Relaxed crystal structures

SnH4 (C2/c), relaxed in rev-vdW-DF2:
{"group": "C2/c", "cell": {"a": 8.999, "b": 4.578, "c": 8.96, "beta": 120.39}, "sites": [["Sn", "4e", 0, 0.059, 0.25], ["H", "8f", 0.0401, 0.2773, 0.4229], ["H", "8f", 0.1765, 0.1582, 0.8058]]}

HfSn15H64 (P1), relaxed in rev-vdW-DF2:
{"group": "P1", "cell": {"a": 11.387, "b": 11.672, "c": 11.542, "alpha": 96.83, "beta": 107.64, "gamma": 116.55}, "sites": [["Hf", "1a", 0.4898, 0.4511, 0.0993], ["Sn", "1a", 0.092, 0.4845, 0.3419], ["Sn", "1a", 0.5889, 0.7019, 0.3406], ["Sn", "1a", 0.444, 0.7017, 0.767], ["Sn", "1a", 0.0434, 0.8641, 0.4293], ["Sn", "1a", -0.0354, 0.9614, 0.8394], ["Sn", "1a", 0.5396, 0.0311, 0.6256], ["Sn", "1a", 0.6299, 0.3278, 0.2982], ["Sn", "1a", 0.207, 0.4469, 1.0139], ["Sn", "1a", 0.3198, 0.8815, 0.1569], ["Sn", "1a", 0.8086, 0.0433, 0.1162], ["Sn", "1a", 0.9321, 0.1862, 0.5502], ["Sn", "1a", 0.4073, 0.3471, 0.5541], ["Sn", "1a", 0.3991, 0.1776, 0.8901], ["Sn", "1a", 0.9194, 0.55, 0.7344], ["Sn", "1a", 0.7469, 0.5735, 1.0215], ["H", "1a", 0.0535, 0.2895, -0.0404], ["H", "1a", 0.1928, 0.4107, 0.3387], ["H", "1a", 0.6341, 0.6191, 0.0888], ["H", "1a", 0.6611, 0.4391, 0.1449], ["H", "1a", 0.9455, 0.4156, 0.1985], ["H", "1a", 0.3279, 0.3935, 0.1474], ["H", "1a", 0.2121, 0.543, 0.1454], ["H", "1a", -0.007, 0.1289, 0.1869], ["H", "1a", 0.4185, 0.6384, 0.3343], ["H", "1a", 0.7069, 0.7363, 0.4942], ["H", "1a", -0.0343, 0.7, 0.4315], ["H", "1a", 0.1936, 0.6551, 0.3737], ["H", "1a", 0.5168, 0.878, 0.5609], ["H", "1a", 0.6329, 0.5847, 0.2732], ["H", "1a", 0.8375, 1.0344, 0.5749], ["H", "1a", 0.4782, 0.3546, 0.2297], ["H", "1a", 0.1079, 0.9689, 0.5796], ["H", "1a", 0.3032, 1.0135, 0.8925], ["H", "1a", 0.6963, 0.122, 0.7598], ["H", "1a", 0.5612, 0.7007, 0.7017], ["H", "1a", 1.0872, 0.1053, 0.822], ["H", "1a", 0.3967, 1.003, 0.6655], ["H", "1a", 0.3092, 0.1912, 0.7486], ["H", "1a", 0.0521, 0.6054, 0.6778], ["H", "1a", 0.5736, 0.2198, 0.9234], ["H", "1a", 0.7521, 0.1112, 0.0026], ["H", "1a", 0.3266, 0.4068, 0.9448], ["H", "1a", 0.0391, -0.0526, -0.013], ["H", "1a", 0.366, 0.2473, 0.0193], ["H", "1a", 0.8149, -0.0293, 0.8259], ["H", "1a", 0.757, 0.4361, 0.9617], ["H", "1a", 0.4979, 0.8657, 0.837], ["H", "1a", 0.371, 0.8391, 1.0404], ["H", "1a", 0.4395, 0.9035, 0.303], ["H", "1a", 0.7454, 0.8764, 1.0491], ["H", "1a", 0.9086, 0.6847, 0.1492], ["H", "1a", 0.1505, 0.7579, 0.1303], ["H", "1a", 0.4419, 0.6168, 0.8785], ["H", "1a", 0.6362, 0.2122, 0.1973], ["H", "1a", 0.456, 0.5971, 0.1141], ["H", "1a", 0.7424, 0.0559, 0.2301], ["H", "1a", 1.0143, 0.1671, 0.453], ["H", "1a", 0.3226, 0.0304, 0.1566], ["H", "1a", 0.5419, 1.1173, 0.5149], ["H", "1a", 0.8108, 0.232, 0.4766], ["H", "1a", -0.084, 0.887, 0.3263], ["H", "1a", 1.03, 0.4506, 0.4601], ["H", "1a", 0.6517, 0.8421, 0.2914], ["H", "1a", 0.2874, 0.1903, 0.4458], ["H", "1a", 0.5403, 0.3411, 0.6696], ["H", "1a", 0.7911, 0.4691, 0.3931], ["H", "1a", 1.0578, 0.3054, 0.693], ["H", "1a", 0.3193, 0.3983, 0.6258], ["H", "1a", 0.552, 0.2493, 0.3958], ["H", "1a", 0.4826, 0.4597, 0.4778], ["H", "1a", 0.1817, -0.0981, 0.3809], ["H", "1a", 0.7765, 0.5575, 0.6372], ["H", "1a", 0.9832, 0.6505, 0.8865], ["H", "1a", 0.2763, 0.6291, 0.6468], ["H", "1a", 0.5114, 0.4121, 0.9441], ["H", "1a", 0.7248, 0.6494, 0.9025], ["H", "1a", 0.1862, 0.5297, 0.8994], ["H", "1a", 0.9198, 0.8259, 0.7215], ["H", "1a", 0.8625, 0.3869, 0.7364]]}

Sn15CH64 (P1), relaxed in rev-vdW-DF2:
{"group": "P1", "cell": {"a": 10.321, "b": 12.016, "c": 12.057, "alpha": 96.41, "beta": 110.55, "gamma": 110.4}, "sites": [["C", "1a", 0.145, 0.3848, 0.0084], ["Sn", "1a", 0.0924, 0.4785, 0.3492], ["Sn", "1a", 0.6553, 0.6401, 0.2632], ["Sn", "1a", 0.5925, 0.7323, 0.61], ["Sn", "1a", 0.1568, 0.8913, 0.5158], ["Sn", "1a", 0.0933, 0.9866, 0.8605], ["Sn", "1a", 0.6566, 0.1417, 0.7669], ["Sn", "1a", 0.5914, 0.2348, 0.1098], ["Sn", "1a", 0.4074, 0.7629, 0.8933], ["Sn", "1a", 0.3434, 0.8596, 0.2331], ["Sn", "1a", 0.9091, 0.0211, 0.1415], ["Sn", "1a", 0.8415, 0.1075, 0.4846], ["Sn", "1a", 0.4083, 0.2711, 0.3897], ["Sn", "1a", 0.3353, 0.3609, 0.7374], ["Sn", "1a", 0.9122, 0.5142, 0.6423], ["Sn", "1a", 0.8454, 0.6077, 0.9828], ["H", "1a", 0.0485, 0.3738, 0.0322], ["H", "1a", 0.2428, 0.4834, 0.3157], ["H", "1a", 0.588, 0.5426, 0.1204], ["H", "1a", 0.6616, 0.3303, 0.2542], ["H", "1a", 0.97, 0.5147, 0.2356], ["H", "1a", 0.2245, 0.3572, 0.0745], ["H", "1a", 0.2498, 0.7086, 0.2298], ["H", "1a", 0.0011, 0.1711, 0.1416], ["H", "1a", 0.5037, 0.6283, 0.298], ["H", "1a", 0.7457, 0.7438, 0.5777], ["H", "1a", 0.0914, 0.798, 0.3711], ["H", "1a", 0.1593, 0.5831, 0.4877], ["H", "1a", 0.471, 0.7727, 0.5003], ["H", "1a", 0.7785, 0.5993, 0.3709], ["H", "1a", 0.7473, 0.9573, 0.4832], ["H", "1a", 0.5055, 0.423, 0.3982], ["H", "1a", 0.004, 0.8757, 0.5502], ["H", "1a", 0.2439, 0.997, 0.8247], ["H", "1a", 0.5903, 0.0469, 0.6228], ["H", "1a", 0.6568, 0.8302, 0.752], ["H", "1a", 0.9694, 0.0261, 0.7521], ["H", "1a", 0.2796, 0.8484, 0.6212], ["H", "1a", 0.2345, 0.2145, 0.7416], ["H", "1a", 0.0081, 0.6651, 0.6465], ["H", "1a", 0.5044, 0.1262, 0.8021], ["H", "1a", 0.7411, 0.2464, 0.0724], ["H", "1a", 0.1023, 0.3261, 0.9154], ["H", "1a", 0.1613, 0.0857, 0.0025], ["H", "1a", 0.4685, 0.2784, 0.0053], ["H", "1a", 0.7808, 0.1002, 0.8727], ["H", "1a", 0.7504, 0.4582, 0.9827], ["H", "1a", 0.4911, 0.9162, 0.8998], ["H", "1a", 0.2548, 0.7361, 0.9308], ["H", "1a", 0.4965, 0.8746, 0.1993], ["H", "1a", 0.8429, 0.9242, 0.9986], ["H", "1a", 0.9074, 0.7053, 0.1244], ["H", "1a", 0.2208, 0.9016, 0.1264], ["H", "1a", 0.5381, 0.724, 0.9955], ["H", "1a", 0.4961, 0.0849, 0.1083], ["H", "1a", 0.2037, 0.4816, 0.011], ["H", "1a", 0.7569, 0.0066, 0.1766], ["H", "1a", 0.9959, 0.1217, 0.4532], ["H", "1a", 0.3358, 0.1835, 0.241], ["H", "1a", 0.4082, 0.9541, 0.3769], ["H", "1a", 0.7196, 0.1484, 0.376], ["H", "1a", 0.0335, 0.9811, 0.2489], ["H", "1a", 0.996, 0.3328, 0.3574], ["H", "1a", 0.7497, 0.7895, 0.263], ["H", "1a", 0.2601, 0.2559, 0.4301], ["H", "1a", 0.4883, 0.3647, 0.7083], ["H", "1a", 0.8477, 0.4207, 0.4979], ["H", "1a", 0.9043, 0.2034, 0.6274], ["H", "1a", 0.2184, 0.4, 0.6226], ["H", "1a", 0.5303, 0.2216, 0.4869], ["H", "1a", 0.4972, 0.5831, 0.6104], ["H", "1a", 0.2508, 0.0425, 0.52], ["H", "1a", 0.7585, 0.5004, 0.6748], ["H", "1a", 1, 0.62, 0.9523], ["H", "1a", 0.3435, 0.6738, 0.747], ["H", "1a", 0.3992, 0.4635, 0.8764], ["H", "1a", 0.724, 0.6473, 0.8722], ["H", "1a", 0.0326, 0.4705, 0.7488], ["H", "1a", 0.9995, 0.8377, 0.8625], ["H", "1a", 0.7492, 0.2923, 0.769]]}

TiSn15H64 (P1), relaxed in rev-vdW-DF2:
{"group": "P1", "cell": {"a": 9.857, "b": 13.098, "c": 11.793, "alpha": 97.46, "beta": 100.58, "gamma": 120.37}, "sites": [["Ti", "1a", 0.4858, 0.442, 0.0589], ["Sn", "1a", 0.1121, 0.5131, 0.3559], ["Sn", "1a", 0.5774, 0.5693, 0.3157], ["Sn", "1a", 0.647, 0.7008, 0.7295], ["Sn", "1a", 0.1445, 0.8878, 0.349], ["Sn", "1a", 0.1223, 1.0219, 0.8047], ["Sn", "1a", 0.5966, 0.0933, 0.8567], ["Sn", "1a", 0.4736, 0.2581, 0.1876], ["Sn", "1a", 0.1469, 0.6904, 0.7099], ["Sn", "1a", 0.3758, 0.7969, 0.0859], ["Sn", "1a", 0.903, 0.0472, 0.1539], ["Sn", "1a", 0.6521, -0.0221, 0.4905], ["Sn", "1a", 0.1483, 0.2701, 0.5639], ["Sn", "1a", 0.1495, 0.3674, 0.9709], ["Sn", "1a", 0.6264, 0.3284, 0.6176], ["Sn", "1a", 0.8027, 0.538, 1.0189], ["H", "1a", 0.0511, 0.3491, 0.081], ["H", "1a", 0.2396, 0.5972, 0.2771], ["H", "1a", 0.67, 0.5524, 0.1737], ["H", "1a", 0.6646, 0.2959, 0.2719], ["H", "1a", 0.9285, 0.5089, 0.1129], ["H", "1a", 0.3245, 0.3112, 0.0857], ["H", "1a", 0.196, 0.7851, 0.3033], ["H", "1a", 0.0442, 0.1251, 0.0807], ["H", "1a", 0.3953, 0.4871, 0.1541], ["H", "1a", 0.6235, 0.7052, 0.5823], ["H", "1a", -0.065, 0.8121, 0.323], ["H", "1a", 0.2291, 0.5497, 0.5011], ["H", "1a", 0.4884, 0.8478, 0.507], ["H", "1a", 0.746, 0.5744, 0.3994], ["H", "1a", 0.7761, 0.9418, 0.4342], ["H", "1a", 0.4177, 0.4851, 0.374], ["H", "1a", 0.1557, 0.9404, 0.699], ["H", "1a", 0.4436, 1.0161, 0.9216], ["H", "1a", 0.7654, 0.0838, 0.6272], ["H", "1a", 0.6485, 0.8204, 0.8107], ["H", "1a", 0.9431, 0.0128, 0.743], ["H", "1a", 0.3406, 0.7924, 0.701], ["H", "1a", 0.2868, 0.1734, 0.8485], ["H", "1a", 0.0027, 0.6734, 0.5888], ["H", "1a", 0.5056, 0.077, 0.7104], ["H", "1a", 0.7133, 0.2464, -0.0671], ["H", "1a", 0.0298, 0.2272, 0.8637], ["H", "1a", 0.1083, -0.0358, -0.0722], ["H", "1a", 0.6045, 0.3776, 0.0971], ["H", "1a", 0.7162, 0.033, 0.8615], ["H", "1a", 0.8078, 0.489, 0.8761], ["H", "1a", 0.4513, 0.7848, 0.9672], ["H", "1a", 0.1225, 0.747, 0.8395], ["H", "1a", 0.5189, 0.8232, 0.2138], ["H", "1a", 0.8175, 0.8921, 1.1021], ["H", "1a", 0.9097, 0.6975, 0.0469], ["H", "1a", 0.3487, 0.9169, 0.096], ["H", "1a", 0.5765, 0.6141, 1.0435], ["H", "1a", 0.3789, 0.1174, 0.0879], ["H", "1a", 0.4827, 0.5906, 0.0379], ["H", "1a", 0.7504, 0.0773, 0.1291], ["H", "1a", 1.119, 0.1295, 0.5682], ["H", "1a", 0.3638, 0.252, 0.2882], ["H", "1a", 0.2065, 0.9961, 0.2688], ["H", "1a", 0.58, 0.0399, 0.3947], ["H", "1a", -0.0013, 1.0931, 0.305], ["H", "1a", 1.0182, 0.3588, 0.2935], ["H", "1a", 0.6182, 0.7146, 0.3263], ["H", "1a", 0.2924, 0.3407, 0.4902], ["H", "1a", 0.5005, 0.304, 0.7086], ["H", "1a", 0.9672, 0.5487, 0.361], ["H", "1a", 0.9653, 0.2503, 0.4905], ["H", "1a", 0.2161, 0.3592, 0.7076], ["H", "1a", 0.5141, 0.2159, 0.4848], ["H", "1a", 0.4867, 0.5643, 0.7387], ["H", "1a", 0.2418, -0.0421, 0.4991], ["H", "1a", 0.6924, 0.4697, 0.59], ["H", "1a", 1.1948, 0.6612, 1.0673], ["H", "1a", 0.1245, 0.5516, 0.7117], ["H", "1a", 0.3999, 0.4267, 0.8983], ["H", "1a", 0.5035, 0.4529, 0.9057], ["H", "1a", 0.1232, 0.469, 0.9027], ["H", "1a", 0.8295, 0.7128, 0.7865], ["H", "1a", 0.7924, 0.3234, 0.6847]]}

Sn15SiH64 (P1), relaxed in rev-vdW-DF2:
{"group": "P1", "cell": {"a": 10.361, "b": 12.101, "c": 12.146, "alpha": 96.16, "beta": 110.72, "gamma": 110.47}, "sites": [["Si", "1a", 0.1565, 0.3902, 0.0155], ["Sn", "1a", 0.0921, 0.4818, 0.3537], ["Sn", "1a", 0.657, 0.6409, 0.2652], ["Sn", "1a", 0.5911, 0.7327, 0.6081], ["Sn", "1a", 0.1582, 0.8921, 0.5161], ["Sn", "1a", 0.0912, 0.9847, 0.8595], ["Sn", "1a", 0.6592, 0.1423, 0.7672], ["Sn", "1a", 0.5919, 0.2346, 0.1094], ["Sn", "1a", 0.407, 0.7639, 0.8925], ["Sn", "1a", 0.3424, 0.8589, 0.2329], ["Sn", "1a", 0.9096, 0.0193, 0.1414], ["Sn", "1a", 0.842, 0.108, 0.4839], ["Sn", "1a", 0.408, 0.2699, 0.3902], ["Sn", "1a", 0.3382, 0.3585, 0.7352], ["Sn", "1a", 0.9098, 0.5156, 0.6415], ["Sn", "1a", 0.8424, 0.6075, 0.9829], ["H", "1a", 0.0243, 0.3776, 0.0445], ["H", "1a", 0.2426, 0.4924, 0.319], ["H", "1a", 0.5918, 0.5443, 0.124], ["H", "1a", 0.6583, 0.3296, 0.2517], ["H", "1a", 0.9689, 0.5209, 0.245], ["H", "1a", 0.2622, 0.3533, 0.1075], ["H", "1a", 0.2488, 0.7094, 0.2309], ["H", "1a", 0.0024, 0.1679, 0.1407], ["H", "1a", 0.5046, 0.6286, 0.2979], ["H", "1a", 0.7443, 0.7454, 0.5764], ["H", "1a", 0.0934, 0.7975, 0.3739], ["H", "1a", 0.1589, 0.5801, 0.4943], ["H", "1a", 0.4698, 0.7731, 0.4993], ["H", "1a", 0.779, 0.6005, 0.3736], ["H", "1a", 0.748, 0.9589, 0.4828], ["H", "1a", 0.5019, 0.4194, 0.3923], ["H", "1a", 0.0057, 0.8777, 0.5494], ["H", "1a", 0.2431, 0.9959, 0.8265], ["H", "1a", 0.5938, 0.0481, 0.6245], ["H", "1a", 0.6546, 0.8287, 0.7493], ["H", "1a", 0.9695, 0.0249, 0.7508], ["H", "1a", 0.2806, 0.8507, 0.6229], ["H", "1a", 0.2413, 0.2106, 0.7355], ["H", "1a", 0.005, 0.665, 0.6444], ["H", "1a", 0.507, 0.1274, 0.8011], ["H", "1a", 0.7435, 0.248, 0.0751], ["H", "1a", 0.1002, 0.3094, 0.8914], ["H", "1a", 0.1568, 0.0821, 0.0004], ["H", "1a", 0.4693, 0.2761, 0.0031], ["H", "1a", 0.7822, 0.101, 0.8734], ["H", "1a", 0.7485, 0.4589, 0.9831], ["H", "1a", 0.4977, 0.9143, 0.8959], ["H", "1a", 0.2542, 0.7453, 0.9267], ["H", "1a", 0.4953, 0.8734, 0.2001], ["H", "1a", 0.8434, 0.9226, 1], ["H", "1a", 0.9055, 0.704, 0.1237], ["H", "1a", 0.2202, 0.9001, 0.1258], ["H", "1a", 0.5315, 0.723, 0.9979], ["H", "1a", 0.498, 0.0855, 0.1082], ["H", "1a", 0.2382, 0.5202, 0.0179], ["H", "1a", 0.758, 0.006, 0.1756], ["H", "1a", 0.9952, 0.122, 0.4518], ["H", "1a", 0.3396, 0.1767, 0.2463], ["H", "1a", 0.4068, 0.9535, 0.3751], ["H", "1a", 0.7203, 0.1489, 0.3761], ["H", "1a", 0.033, 0.9794, 0.2491], ["H", "1a", 0.998, 0.3342, 0.3563], ["H", "1a", 0.7515, 0.7894, 0.2651], ["H", "1a", 0.258, 0.256, 0.4266], ["H", "1a", 0.4912, 0.3687, 0.7043], ["H", "1a", 0.8472, 0.4216, 0.4993], ["H", "1a", 0.9059, 0.2033, 0.6256], ["H", "1a", 0.2186, 0.3992, 0.6251], ["H", "1a", 0.5313, 0.227, 0.494], ["H", "1a", 0.4965, 0.5839, 0.6077], ["H", "1a", 0.2519, 0.0415, 0.5179], ["H", "1a", 0.7558, 0.5016, 0.6724], ["H", "1a", 0.9958, 0.6204, 0.9515], ["H", "1a", 0.343, 0.6715, 0.7493], ["H", "1a", 0.4019, 0.4557, 0.8758], ["H", "1a", 0.7205, 0.647, 0.8736], ["H", "1a", 0.0301, 0.4735, 0.7494], ["H", "1a", 0.9964, 0.8365, 0.8603], ["H", "1a", 0.7524, 0.2918, 0.7692]]}

Sn15GeH64 (P1), relaxed in rev-vdW-DF2:
{"group": "P1", "cell": {"a": 10.357, "b": 12.007, "c": 12.077, "alpha": 96.44, "beta": 110.65, "gamma": 110.68}, "sites": [["Ge", "1a", 0.1562, 0.3913, 0.0133], ["Sn", "1a", 0.0922, 0.4806, 0.356], ["Sn", "1a", 0.6574, 0.6424, 0.2642], ["Sn", "1a", 0.5914, 0.7316, 0.61], ["Sn", "1a", 0.1582, 0.893, 0.5156], ["Sn", "1a", 0.092, 0.9831, 0.8606], ["Sn", "1a", 0.6578, 0.1429, 0.7659], ["Sn", "1a", 0.592, 0.2329, 0.11], ["Sn", "1a", 0.4067, 0.7655, 0.8915], ["Sn", "1a", 0.3426, 0.8578, 0.2341], ["Sn", "1a", 0.9081, 0.0193, 0.1408], ["Sn", "1a", 0.842, 0.1069, 0.4856], ["Sn", "1a", 0.4076, 0.2695, 0.3885], ["Sn", "1a", 0.3401, 0.3576, 0.7353], ["Sn", "1a", 0.9094, 0.5167, 0.6402], ["Sn", "1a", 0.8436, 0.6067, 0.9838], ["H", "1a", 0.021, 0.3792, 0.0446], ["H", "1a", 0.2433, 0.4908, 0.3221], ["H", "1a", 0.5903, 0.5441, 0.1215], ["H", "1a", 0.6608, 0.3296, 0.2539], ["H", "1a", 0.9696, 0.5197, 0.2463], ["H", "1a", 0.2656, 0.3539, 0.1084], ["H", "1a", 0.2478, 0.7069, 0.2316], ["H", "1a", 0.0021, 0.1693, 0.1406], ["H", "1a", 0.5059, 0.6306, 0.2983], ["H", "1a", 0.7434, 0.7438, 0.5765], ["H", "1a", 0.0912, 0.7965, 0.372], ["H", "1a", 0.1592, 0.5806, 0.4976], ["H", "1a", 0.4692, 0.772, 0.5015], ["H", "1a", 0.7799, 0.6019, 0.3724], ["H", "1a", 0.7469, 0.9565, 0.4843], ["H", "1a", 0.5026, 0.4205, 0.3914], ["H", "1a", 0.0065, 0.8797, 0.55], ["H", "1a", 0.243, 0.9942, 0.8261], ["H", "1a", 0.5903, 0.0468, 0.622], ["H", "1a", 0.6577, 0.8296, 0.7527], ["H", "1a", 0.9703, 0.0247, 0.7531], ["H", "1a", 0.2807, 0.8516, 0.6225], ["H", "1a", 0.2427, 0.2087, 0.7369], ["H", "1a", 0.0048, 0.6675, 0.6425], ["H", "1a", 0.5064, 0.1289, 0.801], ["H", "1a", 0.7424, 0.2452, 0.0743], ["H", "1a", 0.0962, 0.3057, 0.8847], ["H", "1a", 0.1598, 0.0808, 0.0037], ["H", "1a", 0.4692, 0.2748, 0.004], ["H", "1a", 0.7809, 0.1014, 0.8721], ["H", "1a", 0.7493, 0.4566, 0.984], ["H", "1a", 0.4997, 0.9173, 0.8957], ["H", "1a", 0.2544, 0.7483, 0.9264], ["H", "1a", 0.4945, 0.8717, 0.1998], ["H", "1a", 0.8401, 0.9213, 0.9978], ["H", "1a", 0.9093, 0.7047, 0.1263], ["H", "1a", 0.2202, 0.8996, 0.1274], ["H", "1a", 0.5302, 0.7235, 0.9968], ["H", "1a", 0.4969, 0.0826, 0.109], ["H", "1a", 0.2408, 0.526, 0.0149], ["H", "1a", 0.7573, 0.0065, 0.1761], ["H", "1a", 0.9942, 0.1201, 0.4521], ["H", "1a", 0.3379, 0.1752, 0.2431], ["H", "1a", 0.4092, 0.9538, 0.3778], ["H", "1a", 0.7199, 0.1481, 0.378], ["H", "1a", 0.0317, 0.9789, 0.2481], ["H", "1a", 0.9967, 0.3316, 0.3583], ["H", "1a", 0.7527, 0.7922, 0.2641], ["H", "1a", 0.2578, 0.2556, 0.4256], ["H", "1a", 0.491, 0.3661, 0.7016], ["H", "1a", 0.843, 0.4208, 0.4964], ["H", "1a", 0.9081, 0.2037, 0.6288], ["H", "1a", 0.2192, 0.3978, 0.6255], ["H", "1a", 0.5308, 0.226, 0.4921], ["H", "1a", 0.4963, 0.5816, 0.6099], ["H", "1a", 0.2531, 0.0436, 0.5172], ["H", "1a", 0.7572, 0.5035, 0.6739], ["H", "1a", 0.9957, 0.6194, 0.9504], ["H", "1a", 0.3407, 0.6717, 0.7468], ["H", "1a", 0.4077, 0.4574, 0.8771], ["H", "1a", 0.7205, 0.6463, 0.8752], ["H", "1a", 0.0311, 0.4747, 0.7471], ["H", "1a", 0.9958, 0.8332, 0.86], ["H", "1a", 0.7521, 0.2936, 0.7676]]}
